Relaxed point defects in Zr3TeCl7 (P3m1)

Each is one defect in a periodic cell, named by the atoms that it adds and removes. Nearby atoms may have rearranged, and its site needn't be the most stable one. Unless it was free, the lattice is the bulk crystal's, which may come from another functional.

One Zr vacancy (Cl42Te6Zr17, net moment 14 μB), relaxed in r2SCAN+rVV10:
65
Lattice="0 12.6712 0 10.9736 -6.3356 0 0 0 -13.2288" pbc="T T T"
Zr 5.413 5.407 -13.198
Zr 1.707 11.661 -13.198
Zr 10.739 -4.176 -13.05
Zr 1.697 5.505 -13.051
Cl 3.709 -0.117 -11.948
Cl 5.64 3.227 -11.948
Cl 9.106 3.277 -11.899
Cl 7.359 6.349 -11.874
Cl 1.865 9.504 -11.875
Cl 5.399 9.529 -11.899
Cl 1.715 3.264 -11.804
Cl 9.114 -3.243 -11.663
Cl 0.076 6.445 -11.663
Te 7.466 -0.056 -11.363
Te 0.1 0.011 -11.16
Te 3.725 6.29 -11.161
Cl 9.208 -5.291 -8.176
Cl 7.361 -2.094 -8.191
Cl 5.558 1.043 -8.202
Cl 1.865 1.052 -8.163
Cl 9.176 1.05 -8.191
Cl 3.703 4.237 -8.164
Cl 1.895 7.385 -8.176
Cl 5.513 7.383 -8.17
Cl 0.045 10.583 -8.171
Cl 3.689 -2.117 -8.071
Cl 0.052 4.222 -8.076
Cl 7.36 4.241 -8.071
Zr 1.695 -0.949 -6.612
Zr 5.718 -0.949 -6.641
Zr 9.005 -0.947 -6.639
Zr 0.042 1.912 -6.618
Zr 7.363 1.901 -6.641
Zr 2.047 5.385 -6.619
Zr 5.351 5.384 -6.612
Zr 9.369 5.387 -6.611
Zr 3.701 8.242 -6.611
Cl 5.488 -3.14 -5.311
Cl 9.227 -3.14 -5.316
Cl 3.707 -0.046 -5.312
Cl 1.832 3.194 -5.304
Cl 5.575 3.19 -5.312
Cl 9.146 3.195 -5.311
Cl 0.041 6.292 -5.316
Cl 7.359 6.297 -5.299
Cl 1.908 9.527 -5.299
Te 7.362 0.001 -4.559
Te 0.047 0.013 -4.533
Te 3.694 6.33 -4.533
Cl 7.155 -2.151 -1.622
Cl 9.125 1.258 -1.622
Cl 9.144 -5.216 -1.504
Cl 5.484 1.089 -1.489
Cl 7.34 4.333 -1.468
Cl 1.8 7.406 -1.504
Cl 5.482 7.398 -1.524
Cl 3.601 10.53 -1.468
Cl 0.018 10.606 -1.524
Cl 0.127 4.181 -1.39
Cl 1.714 1.075 -1.322
Cl 3.611 4.359 -1.322
Zr 5.789 -0.995 -0.081
Zr 7.442 1.866 -0.081
Zr 9.35 5.427 -0.004
Zr 3.659 8.242 -0.004
